Relaxed structures from a DFT study of these cases:
- W in place of one Al atom in the top plane of the Al-terminated RuAl(100) surface
- W in place of one Al atom 2.8 Å below the Al-terminated RuAl(100) surface
- W in place of one Al atom 5.8 Å below the Al-terminated RuAl(100) surface

They can include metastable forms, forms that only their symmetry keeps from distorting, and reference structures, such as a clean host or a free molecule. Many lattices were held, and may come from another functional. Learned potentials proposed many of the starting structures, and made any amorphous part.

A slab (39 Al, 32 Ru and 1 W atoms), relaxed in rev-vdW-DF2 with the first 24 atoms held:
72
Lattice="8.4615 0 0 0 8.4615 0 0 0 25.5" pbc="T T F"
Al 0 0 5.5
Al 4.231 0 5.5
Al 2.115 2.115 5.5
Al 6.346 2.115 5.5
Al 0 4.231 5.5
Al 4.231 4.231 5.5
Al 2.115 6.346 5.5
Al 6.346 6.346 5.5
Ru 2.115 0 6.996
Ru 6.346 0 6.996
Ru 0 2.115 6.996
Ru 4.231 2.115 6.996
Ru 2.115 4.231 6.996
Ru 6.346 4.231 6.996
Ru 0 6.346 6.996
Ru 4.231 6.346 6.996
Al 0 0 8.492
Al 4.231 0 8.492
Al 2.115 2.115 8.492
Al 6.346 2.115 8.492
Al 0 4.231 8.492
Al 4.231 4.231 8.492
Al 2.115 6.346 8.492
Al 6.346 6.346 8.492
Ru 2.113 0 9.987
Ru 6.349 0 9.987
Ru 0 2.116 9.985
Ru 4.231 2.118 9.988
Ru 2.115 4.231 9.985
Ru 6.346 4.231 9.985
Ru 0 6.346 9.985
Ru 4.231 6.344 9.987
Al 0 0 11.475
Al 4.231 0 11.462
Al 2.114 2.117 11.477
Al 6.348 2.117 11.477
Al 0 4.231 11.476
Al 4.231 4.231 11.475
Al 2.114 6.345 11.477
Al 6.347 6.345 11.477
Ru 2.119 0 12.974
Ru 6.342 0 12.974
Ru 0 2.12 12.973
Ru 4.231 2.112 12.975
Ru 2.111 4.231 12.973
Ru 6.35 4.231 12.973
Ru 0 6.342 12.973
Ru 4.231 6.35 12.974
Al 0 0 14.402
Al 4.231 0 14.392
Al 2.1 2.131 14.442
Al 6.361 2.131 14.441
Al 4.231 4.231 14.402
Al 2.1 6.331 14.441
Al 6.361 6.331 14.441
Al 0 4.231 14.465
Ru 2.128 0 16.014
Ru 6.333 0 16.014
Ru 0 2.087 16.042
Ru 4.231 2.103 16.014
Ru 2.143 4.231 16.041
Ru 6.318 4.23 16.041
Ru 0 6.374 16.041
Ru 4.231 6.359 16.014
Al 0 -0.001 17.311
W 4.231 0 17.271
Al 2.103 2.127 17.348
Al 6.358 2.127 17.348
Al 0 4.23 17.276
Al 4.231 4.231 17.311
Al 2.103 6.334 17.347
Al 6.359 6.333 17.347

A slab (39 Al, 32 Ru and 1 W atoms), relaxed in rev-vdW-DF2 with the first 24 atoms held:
72
Lattice="8.4615 0 0 0 8.4615 0 0 0 25.5" pbc="T T F"
Al 0 0 5.5
Al 4.231 0 5.5
Al 2.115 2.115 5.5
Al 6.346 2.115 5.5
Al 0 4.231 5.5
Al 4.231 4.231 5.5
Al 2.115 6.346 5.5
Al 6.346 6.346 5.5
Ru 2.115 0 6.996
Ru 6.346 0 6.996
Ru 0 2.115 6.996
Ru 4.231 2.115 6.996
Ru 2.115 4.231 6.996
Ru 6.346 4.231 6.996
Ru 0 6.346 6.996
Ru 4.231 6.346 6.996
Al 0 0 8.492
Al 4.231 0 8.492
Al 2.115 2.115 8.492
Al 6.346 2.115 8.492
Al 0 4.231 8.492
Al 4.231 4.231 8.492
Al 2.115 6.346 8.492
Al 6.346 6.346 8.492
Ru 2.12 0 9.993
Ru 6.342 0 9.993
Ru 0 2.121 9.985
Ru 4.231 2.111 9.993
Ru 2.11 4.231 9.985
Ru 6.352 4.231 9.985
Ru 0 6.34 9.985
Ru 4.231 6.351 9.993
Al 0 0 11.433
Al 4.231 4.231 11.433
Al 4.231 0 11.464
Al 2.106 2.125 11.474
Al 6.356 2.125 11.474
Al 0 4.231 11.499
Al 2.106 6.337 11.474
Al 6.356 6.337 11.474
Ru 2.1 0 12.978
Ru 6.363 0 12.978
Ru 0.001 2.098 12.982
Ru 4.231 2.132 12.978
Ru 2.133 4.231 12.982
Ru 6.33 4.231 12.982
Ru 4.231 6.33 12.978
Ru 0.001 6.363 12.982
W 4.231 0 14.387
Al 0.001 0 14.488
Al 2.1 2.132 14.477
Al 6.363 2.131 14.477
Al 0.001 4.231 14.47
Al 4.232 4.231 14.488
Al 2.1 6.331 14.477
Al 6.362 6.331 14.477
Ru 2.122 0.001 16.037
Ru 6.341 0.001 16.037
Ru 4.232 2.11 16.037
Ru 4.231 6.352 16.037
Ru 0.001 2.105 16.053
Ru 2.127 4.231 16.053
Ru 6.336 4.231 16.054
Ru 0.001 6.357 16.053
Al 0.001 0 17.325
Al 4.232 0 17.326
Al 2.117 2.116 17.312
Al 6.347 2.116 17.312
Al 0.001 4.23 17.289
Al 4.231 4.231 17.325
Al 2.117 6.347 17.312
Al 6.346 6.347 17.312

A slab (39 Al, 32 Ru and 1 W atoms), relaxed in rev-vdW-DF2 with the first 24 atoms held:
72
Lattice="8.4615 0 0 0 8.4615 0 0 0 25.5" pbc="T T F"
Al 0 0 5.5
Al 4.231 0 5.5
Al 2.115 2.115 5.5
Al 6.346 2.115 5.5
Al 0 4.231 5.5
Al 4.231 4.231 5.5
Al 2.115 6.346 5.5
Al 6.346 6.346 5.5
Ru 2.115 0 6.996
Ru 6.346 0 6.996
Ru 0 2.115 6.996
Ru 4.231 2.115 6.996
Ru 2.115 4.231 6.996
Ru 6.346 4.231 6.996
Ru 0 6.346 6.996
Ru 4.231 6.346 6.996
Al 0 0 8.492
Al 4.231 0 8.492
Al 2.115 2.115 8.492
Al 6.346 2.115 8.492
Al 0 4.231 8.492
Al 4.231 4.231 8.492
Al 2.115 6.346 8.492
Al 6.346 6.346 8.492
Ru 2.117 0 9.994
Ru 6.344 0 9.994
Ru 0 2.117 9.994
Ru 4.231 2.109 9.993
Ru 2.108 4.231 9.993
Ru 6.353 4.231 9.993
Ru 0 6.345 9.994
Ru 4.231 6.354 9.993
W 0 0.001 11.495
Al 4.231 0.001 11.495
Al 2.133 2.135 11.495
Al 6.327 2.134 11.495
Al 0 4.231 11.495
Al 4.23 4.231 11.498
Al 2.133 6.329 11.496
Al 6.328 6.329 11.495
Ru 2.118 0.002 13.002
Ru 6.342 0.002 13.002
Ru 4.23 2.106 13
Ru 8.461 2.12 13.002
Ru 2.103 4.233 13
Ru 6.357 4.233 13
Ru 8.46 6.344 13.002
Ru 4.23 6.36 13
Al 4.23 0.003 14.509
Al 8.46 0.002 14.494
Al 2.122 2.126 14.488
Al 6.337 2.126 14.488
Al 4.229 4.233 14.48
Al 8.46 4.233 14.509
Al 2.122 6.341 14.488
Al 6.337 6.341 14.488
Ru 2.111 0.003 16.039
Ru 6.348 0.003 16.039
Ru 8.46 2.115 16.039
Ru 8.46 6.352 16.039
Ru 4.229 2.12 16.056
Ru 2.114 4.234 16.056
Ru 6.343 4.234 16.056
Ru 4.229 6.349 16.056
Al 4.229 0.004 17.307
Al 8.46 0.003 17.309
Al 2.111 2.116 17.306
Al 6.347 2.116 17.306
Al 4.228 4.234 17.311
Al 8.459 4.234 17.307
Al 2.111 6.352 17.306
Al 6.347 6.352 17.306
